Relaxed surfaces of Zn6SbIO12 (R-3)

Miller indices refer to the conventional cell with roughly a = 8.6 Å, c = 10.5 Å. A slab's termination, or an adsorbate's site, needn't be the most stable one. Unless it was free, the lattice is the bulk crystal's, which may come from another functional.

A (11-20) slab (3 I, 36 O, 3 Sb and 18 Zn atoms), relaxed in r2SCAN+rVV10:
60
Lattice="6.0848 0 0 0.1317 8.6507 0 0 0 26.8456" pbc="T T F"
O 2.763 3.289 7.455
Zn 1.481 2.003 7.731
O 5.474 7.424 7.757
O 2.498 5.909 7.997
O 5.778 1.719 8.278
Zn 3.538 7.541 8.258
O 1.887 0.176 8.424
Zn 0.293 5.78 8.463
O 4.86 4.475 8.578
I 3.044 4.369 8.949
Sb 6.193 8.63 9.161
O 1.218 4.222 9.453
Zn 5.702 2.975 9.885
O 4.351 8.482 9.923
O 3.434 2.86 10.068
O 0.439 6.922 10.145
Zn 2.678 0.984 10.356
O 3.346 5.448 10.496
O 0.669 1.084 10.672
Zn 4.687 6.854 11.19
Zn 1.618 6.089 11.462
O 5.453 3.286 11.856
O 2.881 7.55 11.946
Zn 3.453 3.428 12.167
O 2.786 1.519 12.336
Zn 0.189 1.369 12.558
O 5.82 6.094 12.629
O 1.923 4.538 12.716
O 5 8.646 13.029
I 3.042 0 13.423
Sb 0.066 4.325 13.423
O 1.217 0.004 13.817
O 4.294 4.113 14.129
O 0.396 2.557 14.217
Zn 6.028 7.282 14.288
O 3.431 7.132 14.509
Zn 2.763 5.223 14.678
O 3.335 1.1 14.9
O 0.764 5.364 14.99
Zn 4.598 2.562 15.384
Zn 1.53 1.797 15.656
O 5.547 7.567 16.174
O 2.871 3.203 16.349
Zn 3.539 7.667 16.49
O 5.778 1.729 16.701
O 2.783 5.791 16.778
O 1.865 0.169 16.922
Zn 0.514 5.676 16.96
O 4.999 4.428 17.393
Sb 0.023 0.02 17.684
I 3.173 4.282 17.896
O 1.357 4.175 18.268
Zn 5.924 2.871 18.383
O 4.329 8.475 18.421
Zn 2.679 1.11 18.588
O 0.438 6.932 18.568
O 3.719 2.742 18.849
O 0.743 1.227 19.089
Zn 4.736 6.647 19.115
O 3.454 5.362 19.391

A (14-50) slab (7 I, 84 O, 7 Sb and 42 Zn atoms), relaxed in r2SCAN+rVV10 with the first 60 atoms held:
140
Lattice="10.6527 0 0 3.5509 13.0734 0 0 0 27.6332" pbc="T T F"
O 11.911 10.283 11.817
O 6.382 10.492 11.949
O 4.271 12.033 11.884
Zn 1.234 1.013 11.992
Zn 9.419 4.529 12.027
O 5.844 5.006 12.017
O 9.395 11.814 11.999
O 2.831 8.078 12.134
Zn 5.868 3.02 12.164
I 1.775 6.537 12.199
Sb 7.102 6.537 12.199
Zn 8.336 10.053 12.234
O 11.373 4.996 12.264
O 4.809 1.26 12.4
O 7.822 2.582 12.449
O 8.36 8.068 12.381
Zn 4.785 8.544 12.371
Zn 12.969 12.06 12.406
O 9.932 1.041 12.514
O 2.293 2.791 12.582
O 8.36 5.614 13.434
O 11.373 7.364 13.501
O 2.293 0.337 13.635
O 2.831 5.822 13.566
O 5.844 7.145 13.616
Zn 11.887 9.417 13.61
Zn 9.419 12.934 13.644
Sb 3.551 1.868 13.817
I 8.877 1.868 13.817
O 9.932 3.409 13.752
Zn 5.868 11.425 13.782
O 7.822 0.327 13.882
Zn 4.785 5.384 13.851
O 4.809 3.399 13.998
Zn 1.234 3.875 13.989
Zn 9.419 7.391 14.024
O 4.809 9.664 14.017
O 9.932 9.445 14.132
O 7.822 10.986 14.067
O 12.946 11.195 14.199
O 4.809 0.945 15.052
O 7.822 2.695 15.119
O 9.932 1.153 15.184
O 2.293 2.476 15.233
Zn 8.336 4.748 15.227
Zn 5.868 8.265 15.262
O 12.946 8.741 15.252
Zn 2.317 6.756 15.399
Sb 3.551 10.272 15.434
I 8.877 10.272 15.434
O 9.932 11.813 15.369
Zn 1.234 0.715 15.469
O 7.822 8.731 15.499
Zn 5.868 2.722 15.641
O 11.911 4.995 15.635
O 4.809 11.803 15.616
Zn 11.887 12.279 15.606
O 6.382 4.776 15.749
O 4.271 6.317 15.684
O 9.395 6.526 15.816
O 6.221 2.149 7.489
O 4.176 3.766 7.515
O 1.2 1.975 7.653
Zn 8.029 2.197 7.687
Zn 2.383 3.508 7.795
O 9.197 3.71 7.861
O 9.288 1.165 8.743
I 5.209 2.952 8.829
Zn 2.136 0.771 8.97
O 4.097 1.432 8.981
Sb 10.568 2.766 8.972
O 6.262 4.533 8.983
O 1.173 4.264 9.1
O 6.337 10.31 9.218
O 4.349 12.098 9.171
Zn 13.083 12.313 9.215
Zn 8.161 4.636 9.331
O 12.041 10.618 9.251
Zn 8.103 10.783 9.277
O 9.408 12.135 9.351
O 6.299 2.131 10.223
O 4.184 3.725 10.215
O 1.111 1.893 10.3
O 9.378 9.629 10.341
O 9.322 3.33 10.447
Zn 4.824 5.69 10.466
Zn 12.905 9.233 10.486
I 5.314 11.17 10.525
O 6.466 12.695 10.465
Zn 4.876 0.358 10.619
O 4.181 9.706 10.637
Sb 10.658 11.207 10.57
Zn 8.229 1.631 10.683
O 8.463 6 10.728
Zn 2.227 3.733 10.798
O 11.456 7.392 10.802
Zn 9.569 7.709 10.792
O 11.868 12.77 10.843
O 2.859 5.708 10.936
O 5.813 7.362 10.96
O 4.84 9.446 16.673
O 7.794 11.1 16.697
Zn 4.875 0.002 16.836
O 9.437 4.039 16.79
Zn 11.737 9.1 16.841
O 9.85 9.416 16.831
O 12.843 10.809 16.905
Zn 9.525 2.104 16.95
Zn 2.226 3.377 17.014
O 6.472 7.103 16.996
I 5.339 5.639 17.108
Sb 10.647 5.602 17.063
Zn 8.401 7.575 17.147
O 8.433 0.405 17.186
O 4.187 4.114 17.169
Zn 5.829 11.119 17.167
O 5.991 1.842 17.333
O 11.928 7.18 17.292
O 2.918 0.01 17.418
O 0.803 1.604 17.41
O 11.898 4.674 18.282
Zn 13.144 12.173 18.302
Zn 8.222 4.495 18.419
Zn 2.55 6.026 18.356
O 9.264 6.191 18.382
O 4.316 6.498 18.415
O 6.303 4.711 18.462
O 9.48 12.545 18.534
O 4.391 12.275 18.65
Sb 7.186 0.97 18.661
O 3.005 2.304 18.652
Zn 4.966 2.965 18.664
I 1.893 0.784 18.805
O 8.466 2.57 18.89
O 8.557 0.026 19.773
Zn 4.718 0.227 19.839
Zn 9.725 1.538 19.946
O 5.902 1.761 19.98
O 0.88 1.586 20.144
O 6.477 13.043 20.118

A (01-12) slab (3 I, 36 O, 3 Sb and 18 Zn atoms), relaxed in r2SCAN+rVV10 with the first 24 atoms held:
60
Lattice="6.0848 0 0 0 8.5585 0 0 0 27.0092" pbc="T T F"
Zn 4.76 2.276 11.218
O 0.5 3.414 11.211
O 3.536 7.5 11.465
Zn 6.074 7.739 11.607
O 2.913 1.501 11.913
O 5.638 5.817 11.891
Zn 3.607 5.463 12.047
O 4.422 3.606 12.765
I 3.24 0 12.977
O 5.056 0.443 12.972
Sb 0.198 4.279 12.977
O 1.424 8.116 12.983
O 2.058 4.952 13.189
Zn 2.873 3.095 13.907
O 3.567 7.057 14.041
O 0.842 2.742 14.063
Zn 0.406 0.82 14.347
O 2.944 1.058 14.489
O 5.98 5.144 14.744
Zn 1.72 6.283 14.736
Zn 4.826 6.555 15.544
O 0.566 7.694 15.536
O 3.602 3.221 15.791
Zn 0.055 3.46 15.932
O 3.517 3.12 7.108
O 5.647 1.365 7.418
Zn 5.909 3.179 7.681
O 2.721 5.753 7.681
Zn 3.611 1.259 7.906
O 4.378 8.001 8.53
O 1.973 0.463 8.615
I 3.185 4.249 8.556
O 5.052 4.636 8.603
Sb 0.097 0.01 8.73
O 1.386 3.637 8.729
Zn 2.819 7.149 9.363
O 3.565 2.642 9.642
O 0.746 6.98 9.707
Zn 0.336 5.074 10.023
O 2.922 5.2 10.185
O 6.059 0.926 10.441
Zn 1.717 2.065 10.41
O 5.69 1.517 16.209
O 3.012 5.783 16.201
Zn 3.681 1.152 16.344
O 4.489 7.861 17.107
O 1.512 3.809 17.266
I 3.32 4.294 17.308
O 5.149 4.593 17.371
Sb 0.255 8.537 17.352
O 2.138 0.643 17.481
Zn 2.856 7.24 17.955
O 0.926 6.953 18.29
O 3.512 2.764 18.479
Zn 1.609 2.216 18.825
Zn 0.684 5.164 18.807
O 3.036 5.38 18.779
O 6.068 1.015 18.985
Zn 5.166 2.688 19.341
O 0.591 3.611 19.854

A (01-12) slab (3 I, 36 O, 3 Sb and 18 Zn atoms), relaxed in r2SCAN+rVV10:
60
Lattice="6.0848 0 0 0 8.5585 0 0 0 26.4635" pbc="T T F"
O 0.288 7.29 7.326
O 3.314 3.057 7.364
Zn 4.72 6.497 7.473
O 3.015 5.704 7.624
O 5.552 1.436 7.757
Zn 0.075 3.113 7.991
Zn 3.603 1.286 8.245
O 5.122 4.626 8.697
I 3.238 4.255 8.755
Sb 0.139 8.477 8.835
O 4.283 7.984 8.865
O 1.403 4.007 8.955
O 1.934 0.695 9.061
O 3.542 2.777 9.93
Zn 2.774 7.373 9.906
O 0.805 7.03 10.104
Zn 0.308 5.143 10.285
O 3.132 5.363 10.278
O 5.938 0.878 10.624
Zn 1.626 1.959 10.687
O 0.501 3.44 11.444
Zn 4.765 2.248 11.466
O 3.497 7.425 11.775
Zn 0.003 7.758 11.858
O 2.936 1.447 12.082
Zn 3.597 5.398 12.241
O 5.625 5.815 12.173
O 4.421 3.584 13.028
I 3.24 0 13.232
O 5.066 0.422 13.195
Sb 0.198 4.279 13.232
O 1.414 8.136 13.268
O 2.059 4.975 13.436
Zn 2.883 3.161 14.222
O 0.856 2.743 14.291
O 3.544 7.111 14.382
Zn 0.392 0.8 14.605
O 2.984 1.133 14.688
O 5.979 5.118 15.02
Zn 1.715 6.311 14.998
Zn 4.854 6.599 15.776
O 0.542 7.68 15.84
O 3.348 3.195 16.186
Zn 0.087 3.415 16.178
O 5.675 1.529 16.36
O 2.938 5.782 16.533
Zn 3.706 1.186 16.558
O 4.546 7.864 17.403
O 5.077 4.552 17.509
Sb 0.257 0.081 17.629
O 2.197 0.575 17.598
I 3.242 4.303 17.708
O 1.358 3.933 17.766
Zn 2.877 7.272 18.219
Zn 0.321 5.445 18.472
O 0.928 7.122 18.706
O 3.465 2.855 18.839
Zn 1.76 2.062 18.99
O 0.107 1.269 19.138
O 3.166 5.501 19.099

A (11-20) slab (5 I, 60 O, 5 Sb and 30 Zn atoms), relaxed in r2SCAN+rVV10 with the first 38 atoms held:
100
Lattice="6.0848 0 0 0.1317 8.6507 0 0 0 35.4042" pbc="T T F"
O 1.227 0.005 13.866
O 4.29 4.113 14.096
Zn 6.008 7.281 14.243
O 0.368 2.559 14.288
O 3.47 7.139 14.481
Zn 2.742 5.255 14.607
O 3.37 1.064 14.924
O 0.71 5.412 14.961
Zn 4.628 2.567 15.426
Zn 1.523 1.759 15.699
O 2.781 3.261 16.201
O 5.572 7.564 16.164
Zn 3.541 7.721 16.518
O 2.813 5.837 16.644
O 5.783 1.766 16.837
Zn 0.274 5.695 16.882
O 1.861 0.212 17.029
O 4.924 4.32 17.259
Sb 0 0 17.702
I 3.108 4.325 17.702
O 1.293 4.331 18.145
O 4.356 8.439 18.375
Zn 5.942 2.955 18.522
O 0.434 6.884 18.567
O 3.404 2.813 18.76
Zn 2.676 0.93 18.886
O 0.644 1.086 19.24
O 3.436 5.389 19.203
Zn 4.694 6.892 19.706
Zn 1.589 6.084 19.978
O 5.506 3.239 20.444
O 2.847 7.587 20.48
Zn 3.475 3.395 20.797
O 2.747 1.512 20.923
O 5.848 6.092 21.117
Zn 0.208 1.37 21.162
O 1.926 4.537 21.308
O 4.99 8.645 21.538
O 2.773 3.285 7.471
Zn 1.49 1.999 7.734
O 5.47 7.423 7.749
O 2.502 5.902 8.011
Zn 3.537 7.543 8.247
O 5.783 1.721 8.279
O 1.888 0.17 8.404
Zn 0.294 5.777 8.461
O 4.862 4.476 8.605
I 3.044 4.364 8.968
Sb 6.196 8.628 9.154
O 1.218 4.217 9.463
Zn 5.711 2.964 9.892
O 4.35 8.482 9.919
O 3.436 2.855 10.09
O 0.442 6.922 10.128
Zn 2.677 0.974 10.369
O 3.338 5.44 10.521
O 0.68 1.068 10.671
Zn 4.674 6.861 11.178
Zn 1.605 6.089 11.463
O 5.484 3.244 11.867
O 2.856 7.576 11.937
Zn 3.467 3.422 12.184
O 2.757 1.535 12.365
Zn 0.21 1.373 12.575
O 5.821 6.074 12.581
O 1.922 4.534 12.74
O 4.869 0.004 12.991
I 3.048 0.005 13.426
Sb 6.142 4.317 13.426
Sb 0.075 4.334 21.978
I 3.169 8.646 21.978
O 1.347 8.647 22.414
O 4.295 4.117 22.665
O 0.395 2.576 22.823
Zn 6.006 7.278 22.829
O 3.459 7.116 23.039
Zn 2.749 5.228 23.22
O 3.361 1.075 23.467
O 0.733 5.407 23.537
Zn 4.612 2.562 23.941
Zn 1.542 1.789 24.226
O 5.536 7.583 24.733
O 2.879 3.211 24.884
Zn 3.539 7.677 25.035
O 5.774 1.729 25.276
O 2.78 5.795 25.315
O 1.867 0.169 25.485
Zn 0.506 5.687 25.512
O 4.999 4.434 25.942
Sb 0.02 0.023 26.25
I 3.172 4.287 26.436
O 1.355 4.175 26.799
Zn 5.922 2.873 26.943
O 4.329 8.481 27
O 0.433 6.93 27.125
Zn 2.679 1.108 27.157
O 3.715 2.748 27.393
O 0.747 1.228 27.655
Zn 4.726 6.652 27.67
O 3.443 5.366 27.933
